Relaxed structures: Pbca HfO2(011) on P4/ncc Sr3SiO5(110)

2 cells of HfO2(011) on 1 of Sr3SiO5(110), with [100] along [1-10]; the film is strained by −3.1% and −4.1% in the plane and +2.8% along its normal. The learned potential PET-MAD placed the film on the substrate, for up to three pairs of terminations. DFT then relaxed up to 6 Å on each side of the interface, with the rest of the substrate held and the rest of the film rigid, and the same atoms of each slab alone.

The interface (64 Hf, 208 O, 16 Si and 48 Sr atoms), relaxed in r2SCAN+rVV10:
336
Lattice="9.7616 0 0 0 10.7872 0 0 0 53.76" pbc="T T F"
O 6.823 2.917 7.379
O 7.824 8.396 7.369
Sr 7.367 10.729 7.548
Sr 7.28 5.255 7.555
Sr 4.749 2.405 7.88
Sr 0.114 7.836 7.878
O 9.662 4.803 8.201
O 4.971 10.264 8.181
O 9.488 0.909 8.397
O 5.175 6.287 8.383
O 3.806 4.108 9.411
O 1.08 9.508 9.424
Sr 7.974 2.668 9.62
Si 4.896 5.316 9.648
Sr 6.672 8.075 9.583
Si 4.853 0.073 9.678
Si 0.02 5.46 9.671
Si 9.753 10.717 9.66
O 6.092 1.139 9.813
Sr 1.767 2.731 9.758
O 8.55 6.54 9.765
Sr 3.108 8.113 9.758
O 3.524 0.998 9.917
O 1.353 6.383 9.898
O 6.298 4.517 9.999
O 8.35 9.922 10.009
O 9.683 4.288 10.805
O 4.945 9.66 10.781
O 0.391 0.925 10.909
O 4.489 6.309 10.895
Sr 4.915 2.737 11.471
Sr 9.722 8.127 11.47
Sr 2.449 0.073 12.124
O 7.398 2.451 12.143
O 2.43 2.983 12.097
Sr 7.368 5.364 12.099
Sr 2.429 5.469 12.122
O 7.244 7.842 12.134
O 2.448 8.368 12.096
Sr 7.269 10.756 12.099
Sr 0 2.697 12.734
Sr 4.881 8.09 12.734
O 4.632 0.995 13.27
O 5.129 4.399 13.27
O 0.248 6.388 13.27
O 9.513 9.792 13.27
O 1.274 0.995 14.295
O 8.488 4.399 14.295
O 3.607 6.388 14.295
O 6.154 9.792 14.295
Si 0 0 14.544
Si 4.881 0 14.544
Sr 3.071 2.697 14.544
Sr 6.69 2.697 14.544
Si 0 5.394 14.544
Si 4.881 5.394 14.544
Sr 1.81 8.09 14.544
Sr 7.952 8.09 14.544
O 8.488 0.995 14.792
O 1.274 4.399 14.792
O 6.154 6.388 14.792
O 3.607 9.792 14.792
O 5.129 0.995 15.817
O 4.632 4.399 15.817
O 9.513 6.388 15.817
O 0.248 9.792 15.817
Sr 0 2.697 16.354
Sr 4.881 8.09 16.354
Sr 7.321 0.075 16.984
O 2.44 2.415 16.984
O 7.321 2.979 16.984
Sr 2.44 5.318 16.984
Sr 7.321 5.469 16.984
O 2.44 7.809 16.984
O 7.321 8.372 16.984
Sr 2.44 10.712 16.984
Sr 4.881 2.697 17.615
Sr 0 8.09 17.615
O 9.513 0.995 18.151
O 0.248 4.399 18.151
O 5.129 6.388 18.151
O 4.632 9.792 18.151
O 6.154 0.995 19.176
O 3.607 4.399 19.176
O 8.488 6.388 19.176
O 1.274 9.792 19.176
Si 0 0 19.425
Si 4.881 0 19.425
Sr 1.81 2.697 19.425
Sr 7.952 2.697 19.425
Si 0 5.394 19.425
Si 4.881 5.394 19.425
Sr 3.071 8.09 19.425
Sr 6.69 8.09 19.425
O 3.607 0.995 19.673
O 6.154 4.399 19.673
O 1.274 6.388 19.673
O 8.488 9.792 19.673
O 0.248 0.995 20.698
O 9.513 4.399 20.698
O 4.632 6.388 20.698
O 5.129 9.792 20.698
Sr 4.926 2.668 21.172
Sr 9.719 8.111 21.188
Sr 2.529 0.12 21.811
O 2.462 2.756 21.821
Sr 2.474 5.358 21.823
O 7.349 8.039 21.837
O 2.306 8.355 21.822
Sr 7.332 5.412 21.86
Sr 7.279 10.667 21.914
O 7.389 2.451 21.987
Sr 0.048 2.686 22.531
Sr 4.862 8.123 22.558
O 4.94 4.317 22.878
O 4.857 1.082 22.97
O 9.597 6.495 23.018
O 9.391 9.963 23.513
O 1.318 4.421 23.886
O 6.211 6.392 23.861
O 3.594 6.382 23.966
Si 4.948 5.429 24.09
Sr 1.747 8.19 24.121
O 6.124 9.844 24.129
O 3.406 9.958 24.051
Si 4.794 0.011 24.207
Si 0.093 5.431 24.246
Sr 6.595 2.725 24.304
Sr 3.171 2.837 24.275
Sr 7.867 7.948 24.33
O 8.58 4.382 24.41
O 1.084 1.153 24.694
Si 9.594 0.094 24.851
O 8.327 1.027 25.3
O 4.924 4.52 25.421
O 4.745 0.95 25.54
O 0.476 6.39 25.509
O 0.19 9.731 26.06
Sr 0.024 3.067 26.215
Sr 2.922 5.88 26.321
Sr 2.576 0.089 26.503
O 2.347 3.546 26.462
O 4.55 8.858 26.638
Sr 6.654 10.385 26.722
O 7.838 7.827 27.678
O 2.183 7.78 27.904
O 1.228 1.697 28.011
O 6.208 1.698 27.965
Hf 9.684 8.67 27.957
Hf 2.299 3.414 28.404
Hf 6.918 3.49 28.496
Hf 4.165 8.698 28.461
O 0.955 4.956 28.583
O 8.27 5.056 28.628
O 5.847 5.141 28.652
O 8.387 10.224 28.716
O 3.37 5.262 28.764
O 3.392 10.573 28.816
O 8.771 2.712 28.95
O 1.038 10.003 28.985
O 5.799 10.004 29.003
O 4.098 2.869 29.12
Hf 7.211 6.671 29.223
Hf 9.643 0.913 29.33
Hf 4.861 1.041 29.4
Hf 1.996 6.502 29.547
O 0.054 7.411 29.53
O 5.267 7.432 29.539
Hf 9.478 4.391 30.212
Hf 4.634 4.576 30.301
O 1.572 3.35 30.396
O 6.475 3.346 30.389
O 2.948 8.224 30.427
Hf 7.091 9.97 30.584
O 7.602 8.089 30.744
Hf 2.209 10.074 30.668
O 8.326 0.811 30.976
O 0.977 0.928 31.106
O 3.47 0.891 31.052
O 5.902 0.911 31.136
O 8.233 5.761 31.156
O 3.33 5.908 31.227
O 0.935 5.863 31.301
O 5.824 5.821 31.407
O 0.353 9.349 31.514
O 5.208 9.398 31.521
Hf 4.676 7.488 31.636
Hf 9.426 7.473 31.649
O 9.013 3.25 31.899
O 4.115 3.342 31.924
Hf 7.164 2.303 32.02
Hf 2.257 2.353 31.99
Hf 9.504 0.136 32.722
Hf 4.631 0.155 32.74
O 2.704 9.989 32.735
O 7.592 10.005 32.739
Hf 2.243 5.774 33.036
Hf 7.125 5.757 33.015
O 1.67 3.885 33.217
O 6.582 3.856 33.215
O 0.993 7.397 33.342
O 5.885 7.408 33.363
O 3.463 7.49 33.47
O 8.343 7.49 33.47
O 1.018 1.561 33.596
O 5.899 1.561 33.596
O 3.431 1.648 33.707
O 8.312 1.648 33.707
O 4.13 5.173 33.868
O 9.011 5.173 33.868
Hf 4.691 3.274 34.026
Hf 9.572 3.274 34.026
Hf 2.177 8.877 34.337
Hf 7.058 8.877 34.337
O 0.255 9.815 34.315
O 5.135 9.815 34.315
O 1.731 5.787 35.123
O 6.611 5.787 35.123
Hf 4.691 6.723 35.102
Hf 9.572 6.723 35.102
Hf 2.172 1.541 35.415
Hf 7.053 1.541 35.415
O 2.735 10.429 35.57
O 7.616 10.429 35.57
O 3.431 3.168 35.734
O 8.312 3.168 35.734
O 0.962 3.256 35.844
O 5.843 3.256 35.844
O 3.405 8.112 35.971
O 8.286 8.112 35.971
O 0.993 8.201 36.081
O 5.874 8.201 36.081
O 0.295 0.938 36.244
O 5.176 0.938 36.244
Hf 4.614 9.825 36.4
Hf 9.495 9.825 36.4
Hf 2.247 4.644 36.713
Hf 7.128 4.644 36.713
O 4.17 5.579 36.691
O 9.051 5.579 36.691
O 2.695 1.553 37.498
O 7.575 1.553 37.498
Hf 4.616 2.49 37.477
Hf 9.497 2.49 37.477
Hf 2.254 8.093 37.788
Hf 7.135 8.093 37.788
O 1.687 6.196 37.944
O 6.568 6.196 37.944
O 0.992 9.72 38.108
O 5.873 9.72 38.108
O 3.463 9.807 38.219
O 8.343 9.807 38.219
O 1.018 3.878 38.346
O 5.899 3.878 38.346
O 3.431 3.965 38.457
O 8.312 3.965 38.457
O 4.13 7.491 38.618
O 9.011 7.491 38.618
Hf 4.691 5.591 38.775
Hf 9.572 5.591 38.775
Hf 2.177 0.407 39.086
Hf 7.058 0.407 39.086
O 0.255 1.345 39.065
O 5.135 1.345 39.065
O 1.731 8.105 39.872
O 6.611 8.105 39.872
Hf 4.691 9.041 39.852
Hf 9.572 9.041 39.852
Hf 2.172 3.858 40.165
Hf 7.053 3.858 40.165
O 2.735 1.959 40.319
O 7.616 1.959 40.319
O 3.431 5.485 40.484
O 8.312 5.485 40.484
O 0.962 5.574 40.594
O 5.843 5.574 40.594
O 3.405 10.429 40.72
O 8.286 10.429 40.72
O 0.993 10.518 40.83
O 5.874 10.518 40.83
O 0.311 3.259 40.977
O 5.192 3.259 40.977
Hf 4.615 1.371 41.158
Hf 9.496 1.371 41.158
Hf 2.248 6.985 41.473
Hf 7.129 6.985 41.473
O 4.135 7.967 41.478
O 9.016 7.967 41.478
O 2.781 3.773 42.248
O 7.662 3.773 42.248
Hf 4.59 4.804 42.188
Hf 9.471 4.804 42.188
Hf 2.222 10.441 42.522
Hf 7.102 10.441 42.522
O 1.579 8.552 42.632
O 6.46 8.552 42.632
O 1.018 1.286 42.838
O 5.899 1.286 42.838
O 3.528 1.203 43.015
O 8.409 1.203 43.015
O 1.022 6.166 43.103
O 5.902 6.166 43.103
O 3.412 6.274 43.134
O 8.293 6.274 43.134
Hf 4.712 7.81 43.581
Hf 9.593 7.81 43.581
O 0.446 3.783 43.816
O 5.327 3.783 43.816
Hf 2.268 2.638 43.926
Hf 7.149 2.638 43.926
O 3.832 9.609 43.856
O 8.713 9.609 43.856
O 1.649 10.476 44.595
O 6.53 10.476 44.595
Hf 4.708 0.61 44.833
Hf 9.588 0.61 44.833
Hf 2.044 6.1 44.929
Hf 6.925 6.1 44.929
O 2.985 4.342 44.98
O 7.866 4.342 44.98
O 1.087 7.915 45.225
O 5.968 7.915 45.225
O 3.548 7.367 45.395
O 8.429 7.367 45.395
O 3.482 2.035 45.464
O 8.363 2.035 45.464
O 1.053 2.097 45.592
O 5.934 2.097 45.592
Hf 2.708 9.168 45.611
Hf 7.588 9.168 45.611
Hf 4.734 3.685 45.705
Hf 9.614 3.685 45.705
O 0.83 5.28 46.296
O 5.71 5.28 46.296
O 4.097 10.297 46.398
O 8.978 10.297 46.398

The strained slab of Pbca HfO2(011) alone (64 Hf and 128 O atoms), relaxed in r2SCAN+rVV10:
192
Lattice="9.7616 0 0 0 10.7872 0 0 0 32" pbc="T T F"
O 2.766 7.621 6.706
O 7.647 7.621 6.706
O 1.143 1.846 6.808
O 6.023 1.846 6.808
Hf 2.131 3.44 7.38
Hf 7.012 3.44 7.38
O 0.935 5.026 7.506
O 5.815 5.026 7.506
Hf 4.162 8.746 7.475
Hf 9.043 8.746 7.475
O 3.387 5.095 7.632
O 8.268 5.095 7.631
O 3.314 10.542 7.696
O 8.195 10.542 7.696
O 0.89 10.001 7.897
O 5.771 10 7.897
O 3.867 2.781 8.128
O 8.748 2.781 8.128
Hf 4.813 1.027 8.178
Hf 9.694 1.027 8.178
Hf 2.165 6.516 8.265
Hf 7.046 6.516 8.265
O 0.336 7.43 8.499
O 5.216 7.43 8.499
Hf 4.601 4.489 9.168
Hf 9.482 4.489 9.168
O 3.047 8.306 9.245
O 7.928 8.306 9.245
O 1.537 3.343 9.276
O 6.419 3.343 9.276
Hf 2.157 10.102 9.515
Hf 7.038 10.102 9.515
O 3.457 0.85 9.961
O 8.338 0.85 9.962
O 0.967 0.963 9.996
O 5.848 0.963 9.996
O 3.341 5.922 10.083
O 8.222 5.922 10.082
O 0.97 5.836 10.259
O 5.851 5.836 10.259
O 0.407 9.357 10.471
O 5.288 9.357 10.471
Hf 4.653 7.469 10.577
Hf 9.534 7.469 10.576
O 4.088 3.35 10.848
O 8.969 3.351 10.848
Hf 2.276 2.326 10.902
Hf 7.156 2.326 10.902
Hf 4.623 0.145 11.625
Hf 9.504 0.145 11.625
O 2.727 9.957 11.623
O 7.608 9.957 11.623
Hf 2.255 5.75 11.936
Hf 7.136 5.75 11.936
O 1.677 3.866 12.12
O 6.558 3.866 12.12
O 1.012 7.386 12.267
O 5.892 7.386 12.268
O 3.465 7.488 12.375
O 8.346 7.488 12.375
O 1.021 1.558 12.502
O 5.902 1.558 12.502
O 3.434 1.646 12.613
O 8.314 1.646 12.613
O 4.133 5.171 12.774
O 9.014 5.171 12.774
Hf 4.694 3.271 12.931
Hf 9.574 3.271 12.931
Hf 2.18 8.875 13.243
Hf 7.061 8.875 13.243
O 0.258 9.813 13.221
O 5.138 9.813 13.221
O 1.733 5.785 14.028
O 6.614 5.785 14.028
Hf 4.694 6.721 14.008
Hf 9.575 6.721 14.008
Hf 2.175 1.538 14.321
Hf 7.055 1.538 14.321
O 2.738 10.427 14.476
O 7.619 10.427 14.476
O 3.434 3.166 14.64
O 8.315 3.166 14.64
O 0.965 3.254 14.75
O 5.846 3.254 14.75
O 3.408 8.109 14.876
O 8.289 8.109 14.876
O 0.996 8.198 14.986
O 5.877 8.198 14.986
O 0.298 0.936 15.149
O 5.179 0.936 15.149
Hf 4.617 9.823 15.305
Hf 9.497 9.823 15.305
Hf 2.25 4.642 15.619
Hf 7.131 4.642 15.619
O 4.173 5.576 15.596
O 9.053 5.576 15.596
O 2.697 1.551 16.404
O 7.578 1.551 16.404
Hf 4.619 2.488 16.383
Hf 9.499 2.488 16.383
Hf 2.257 8.091 16.694
Hf 7.137 8.091 16.694
O 1.69 6.194 16.85
O 6.571 6.194 16.85
O 0.995 9.717 17.014
O 5.876 9.717 17.014
O 3.465 9.805 17.125
O 8.346 9.805 17.125
O 1.021 3.876 17.251
O 5.902 3.876 17.251
O 3.434 3.963 17.363
O 8.314 3.963 17.363
O 4.133 7.488 17.524
O 9.014 7.488 17.524
Hf 4.694 5.589 17.681
Hf 9.574 5.589 17.681
Hf 2.18 0.405 17.992
Hf 7.061 0.405 17.992
O 0.258 1.343 17.971
O 5.138 1.343 17.971
O 1.733 8.102 18.778
O 6.614 8.102 18.778
Hf 4.694 9.038 18.758
Hf 9.575 9.038 18.758
Hf 2.175 3.856 19.07
Hf 7.055 3.856 19.07
O 2.738 1.957 19.225
O 7.619 1.957 19.225
O 3.434 5.483 19.39
O 8.315 5.483 19.39
O 0.965 5.572 19.499
O 5.846 5.572 19.499
O 3.408 10.427 19.626
O 8.289 10.427 19.626
O 0.996 10.516 19.736
O 5.877 10.516 19.736
O 0.314 3.257 19.883
O 5.195 3.257 19.883
Hf 4.618 1.368 20.064
Hf 9.499 1.368 20.064
Hf 2.251 6.982 20.379
Hf 7.132 6.982 20.379
O 4.138 7.964 20.384
O 9.018 7.964 20.384
Hf 4.593 4.802 21.093
Hf 9.473 4.802 21.093
O 2.784 3.771 21.153
O 7.665 3.771 21.153
Hf 2.224 10.439 21.428
Hf 7.105 10.439 21.428
O 1.582 8.55 21.538
O 6.463 8.55 21.538
O 1.021 1.284 21.743
O 5.902 1.284 21.743
O 3.531 1.201 21.921
O 8.411 1.201 21.921
O 1.024 6.163 22.009
O 5.905 6.163 22.009
O 3.415 6.272 22.04
O 8.296 6.272 22.04
Hf 4.715 7.808 22.487
Hf 9.596 7.808 22.487
O 0.449 3.781 22.722
O 5.33 3.781 22.722
Hf 2.271 2.636 22.832
Hf 7.151 2.636 22.832
O 3.835 9.607 22.762
O 8.716 9.607 22.762
O 1.652 10.473 23.501
O 6.533 10.473 23.501
Hf 4.71 0.607 23.739
Hf 9.591 0.607 23.739
Hf 2.047 6.098 23.835
Hf 6.928 6.098 23.835
O 2.988 4.339 23.886
O 7.869 4.339 23.886
O 1.09 7.913 24.131
O 5.971 7.913 24.131
O 3.551 7.364 24.301
O 8.432 7.364 24.301
O 3.485 2.033 24.37
O 8.365 2.033 24.37
O 1.056 2.094 24.498
O 5.937 2.094 24.498
Hf 2.71 9.165 24.517
Hf 7.591 9.165 24.517
Hf 4.736 3.683 24.611
Hf 9.617 3.683 24.611
O 0.832 5.277 25.202
O 5.713 5.277 25.202
O 4.1 10.295 25.303
O 8.981 10.295 25.303

The interface (64 Hf, 208 O, 16 Si and 48 Sr atoms), relaxed in r2SCAN+rVV10:
336
Lattice="9.7616 0 0 0 10.7872 0 0 0 53.76" pbc="T T F"
Sr 5.077 8.151 6.937
O 7.12 8.698 7.328
O 7.098 2.834 7.469
Sr 7.771 0.193 7.619
Sr 7.636 5.139 7.775
Sr 4.956 2.614 8.108
O 5.276 6.203 8.343
O 4.321 9.67 8.538
O 0.051 0.911 8.644
O 0.006 4.439 8.677
O 6.069 0.807 9.318
O 3.73 4.256 9.514
Si 4.945 5.325 9.707
Si 4.733 10.724 9.726
Sr 8.052 2.581 9.914
Sr 1.747 2.79 9.866
O 8.455 6.396 9.914
Sr 6.831 8.172 9.854
Si 0.106 0.001 9.99
O 3.62 1.11 10.005
O 6.244 4.34 9.991
Si 9.751 5.402 9.984
Sr 2.94 8.051 10.008
O 1.29 9.719 10.173
O 8.436 10.006 10.18
O 1.313 6.277 10.298
O 4.702 6.388 10.923
O 5.005 9.794 11.048
O 0.271 1.13 11.176
O 9.517 4.33 11.213
Sr 9.745 8.091 11.644
Sr 4.853 2.706 11.665
Sr 7.34 5.355 12.241
Sr 2.423 0.048 12.265
O 7.274 2.366 12.268
O 2.456 3 12.287
O 7.282 7.873 12.32
Sr 2.447 5.46 12.373
O 2.506 8.277 12.374
Sr 7.285 10.704 12.355
Sr 0 2.697 12.938
Sr 4.881 8.09 12.938
O 4.632 0.995 13.474
O 5.129 4.399 13.474
O 0.248 6.388 13.474
O 9.513 9.792 13.474
O 1.274 0.995 14.499
O 8.488 4.399 14.499
O 3.607 6.388 14.499
O 6.154 9.792 14.499
Si 0 0 14.748
Si 4.881 0 14.748
Sr 3.071 2.697 14.748
Sr 6.69 2.697 14.748
Si 0 5.394 14.748
Si 4.881 5.394 14.748
Sr 1.81 8.09 14.748
Sr 7.952 8.09 14.748
O 8.488 0.995 14.996
O 1.274 4.399 14.996
O 6.154 6.388 14.996
O 3.607 9.792 14.996
O 5.129 0.995 16.021
O 4.632 4.399 16.021
O 9.513 6.388 16.021
O 0.248 9.792 16.021
Sr 0 2.697 16.557
Sr 4.881 8.09 16.557
Sr 7.321 0.075 17.188
O 2.44 2.415 17.188
O 7.321 2.979 17.188
Sr 2.44 5.318 17.188
Sr 7.321 5.469 17.188
O 2.44 7.809 17.188
O 7.321 8.372 17.188
Sr 2.44 10.712 17.188
Sr 4.881 2.697 17.819
Sr 0 8.09 17.819
O 9.513 0.995 18.355
O 0.248 4.399 18.355
O 5.129 6.388 18.355
O 4.632 9.792 18.355
O 6.154 0.995 19.38
O 3.607 4.399 19.38
O 8.488 6.388 19.38
O 1.274 9.792 19.38
Si 0 0 19.628
Si 4.881 0 19.628
Sr 1.81 2.697 19.628
Sr 7.952 2.697 19.628
Si 0 5.394 19.628
Si 4.881 5.394 19.628
Sr 3.071 8.09 19.628
Sr 6.69 8.09 19.628
O 3.607 0.995 19.877
O 6.154 4.399 19.877
O 1.274 6.388 19.877
O 8.488 9.792 19.877
O 0.248 0.995 20.902
O 9.513 4.399 20.902
O 4.632 6.388 20.902
O 5.129 9.792 20.902
Sr 4.909 2.664 21.385
Sr 9.745 8.077 21.362
Sr 2.47 0.047 22.034
O 7.288 2.484 22.017
O 2.504 2.84 22.01
Sr 2.473 5.381 22.017
O 2.447 8.324 22.013
Sr 7.257 5.331 22.092
O 7.285 7.905 22.063
Sr 7.377 10.735 22.095
Sr 0.015 2.678 22.743
Sr 4.866 8.112 22.809
O 5.066 4.324 23.178
O 9.744 6.504 23.247
O 9.623 9.685 23.165
O 4.824 1.139 23.489
O 1.402 0.848 24.238
O 8.532 1.039 24.231
O 1.338 4.434 24.228
O 3.541 6.292 24.21
Sr 6.708 2.581 24.322
Sr 3.051 2.686 24.334
O 8.451 4.369 24.298
Sr 1.849 8.078 24.28
Sr 7.846 8.067 24.335
Si 9.756 0.012 24.368
Si 0 5.335 24.381
O 6.247 9.91 24.425
Si 4.869 5.351 24.458
O 6.169 6.321 24.528
O 3.639 9.809 24.561
Si 4.926 0.013 24.698
O 4.545 4.309 25.693
O 0.121 9.839 25.69
O 0.033 6.131 25.819
O 4.758 0.974 26.133
Sr 2.413 5.239 26.502
Sr 2.401 10.567 26.503
O 2.368 7.963 26.824
O 0.41 2.944 26.932
Sr 8.152 4.321 26.92
Sr 0.09 8.115 27.207
Hf 5.091 2.048 28.188
O 6.095 3.89 28.246
O 6.915 1.316 28.281
O 2.588 1.396 28.308
O 3.682 6.03 28.421
O 8.493 6.262 28.365
Hf 0.794 2.441 28.696
Hf 2.906 7.846 28.718
O 8.791 9.338 29.032
O 4.011 9.475 28.99
Hf 7.464 7.786 29.123
O 1.553 9.615 29.09
O 1.586 4.208 29.257
O 6.377 9.467 29.277
O 8.82 3.763 29.372
O 1.027 7.201 29.389
O 4.002 3.424 29.452
Hf 5.09 5.117 29.472
O 5.694 7.108 29.662
Hf 7.587 0.205 29.779
Hf 2.856 0.141 29.935
O 4.808 1.035 29.932
O 9.492 1.108 29.859
Hf 0.133 5.476 29.86
Hf 0.376 8.868 30.665
O 8.324 7.626 30.847
O 3.227 7.887 30.842
Hf 5.108 8.835 30.776
O 2.013 1.832 30.918
Hf 7.781 3.515 31.103
Hf 2.783 3.681 31.058
O 7.081 1.695 31.167
O 6.432 5.034 31.19
O 1.501 5.286 31.472
O 4.014 5.34 31.46
O 8.864 5.286 31.62
O 1.59 10.247 31.62
O 6.434 10.157 31.693
O 8.858 10.212 31.679
O 3.948 10.323 31.733
Hf 0.309 1.058 32.001
O 4.574 2.953 31.991
O 9.567 2.987 31.969
Hf 5.253 1.098 32.06
O 5.692 7.598 32.345
O 0.843 7.708 32.331
Hf 2.731 6.728 32.384
Hf 7.549 6.638 32.463
Hf 5.202 4.524 33.102
O 2.282 3.617 33.166
O 7.142 3.643 33.179
Hf 0.382 4.554 33.19
Hf 7.599 10.146 33.423
Hf 2.708 10.165 33.468
O 8.15 8.236 33.587
O 3.297 8.277 33.631
O 8.848 0.994 33.741
O 3.971 0.992 33.784
O 1.503 1.091 33.888
O 6.384 1.091 33.888
O 3.947 5.949 34.015
O 8.828 5.949 34.015
O 1.535 6.036 34.126
O 6.415 6.036 34.126
O 0.835 9.562 34.287
O 5.716 9.562 34.287
Hf 0.275 7.662 34.444
Hf 5.155 7.662 34.444
O 4.711 3.416 34.734
O 9.591 3.416 34.734
Hf 2.788 2.478 34.756
Hf 7.669 2.478 34.756
Hf 0.274 0.325 35.521
Hf 5.155 0.325 35.521
O 3.235 10.176 35.542
O 8.116 10.176 35.542
Hf 2.794 5.929 35.834
Hf 7.675 5.929 35.834
O 2.231 4.03 35.989
O 7.111 4.03 35.989
O 1.534 7.556 36.153
O 6.415 7.556 36.153
O 4.003 7.645 36.263
O 8.884 7.645 36.263
O 1.56 1.713 36.389
O 6.441 1.713 36.389
O 3.972 1.802 36.5
O 8.853 1.802 36.5
O 4.67 5.326 36.662
O 9.551 5.326 36.662
Hf 0.352 3.426 36.818
Hf 5.232 3.426 36.818
Hf 2.718 9.032 37.132
Hf 7.599 9.032 37.132
O 0.795 9.967 37.109
O 5.676 9.967 37.109
O 2.271 5.941 37.917
O 7.152 5.941 37.917
Hf 0.35 6.879 37.896
Hf 5.23 6.879 37.896
Hf 2.712 1.694 38.207
Hf 7.592 1.694 38.207
O 3.278 10.585 38.363
O 8.159 10.585 38.363
O 3.973 3.321 38.527
O 8.854 3.321 38.527
O 1.503 3.409 38.638
O 6.384 3.409 38.638
O 3.947 8.267 38.764
O 8.828 8.267 38.764
O 1.535 8.354 38.876
O 6.415 8.354 38.876
O 0.835 1.092 39.037
O 5.716 1.092 39.037
Hf 0.275 9.979 39.194
Hf 5.155 9.979 39.194
Hf 2.788 4.796 39.505
Hf 7.669 4.796 39.505
O 4.711 5.734 39.484
O 9.591 5.734 39.484
O 3.235 1.706 40.291
O 8.116 1.706 40.291
Hf 0.274 2.642 40.271
Hf 5.155 2.642 40.271
Hf 2.794 8.246 40.584
Hf 7.675 8.246 40.584
O 2.231 6.347 40.738
O 7.111 6.347 40.738
O 1.534 9.874 40.903
O 6.415 9.874 40.903
O 4.003 9.962 41.013
O 8.884 9.962 41.013
O 1.56 4.03 41.139
O 6.441 4.03 41.139
O 3.972 4.119 41.249
O 8.853 4.119 41.249
O 4.654 7.647 41.396
O 9.535 7.647 41.396
Hf 0.35 5.759 41.577
Hf 5.231 5.759 41.577
Hf 2.717 0.586 41.892
Hf 7.598 0.586 41.892
O 0.831 1.568 41.897
O 5.711 1.568 41.897
Hf 0.376 9.193 42.606
Hf 5.256 9.193 42.606
O 2.184 8.162 42.666
O 7.065 8.162 42.666
Hf 2.744 4.042 42.941
Hf 7.625 4.042 42.941
O 3.386 2.153 43.051
O 8.267 2.153 43.051
O 3.947 5.675 43.257
O 8.828 5.675 43.257
O 1.438 5.592 43.434
O 6.318 5.592 43.434
O 3.944 10.554 43.522
O 8.825 10.554 43.522
O 1.553 10.663 43.553
O 6.434 10.663 43.553
Hf 0.253 1.411 44
Hf 5.134 1.411 44
O 4.519 8.171 44.235
O 9.4 8.171 44.235
O 1.133 3.21 44.275
O 6.014 3.21 44.275
Hf 2.698 7.026 44.345
Hf 7.579 7.026 44.345
O 3.316 4.077 45.014
O 8.197 4.077 45.014
Hf 0.258 4.998 45.252
Hf 5.138 4.998 45.252
Hf 2.921 10.488 45.348
Hf 7.802 10.488 45.348
O 1.98 8.73 45.399
O 6.861 8.73 45.399
O 3.878 1.516 45.644
O 8.759 1.516 45.644
O 1.417 0.968 45.814
O 6.298 0.968 45.814
O 1.484 6.423 45.883
O 6.364 6.423 45.883
Hf 2.258 2.769 46.03
Hf 7.139 2.769 46.03
O 3.912 6.485 46.011
O 8.793 6.485 46.011
Hf 0.232 8.073 46.124
Hf 5.113 8.073 46.124
O 4.136 9.668 46.715
O 9.017 9.668 46.715
O 0.868 3.898 46.816
O 5.749 3.898 46.816
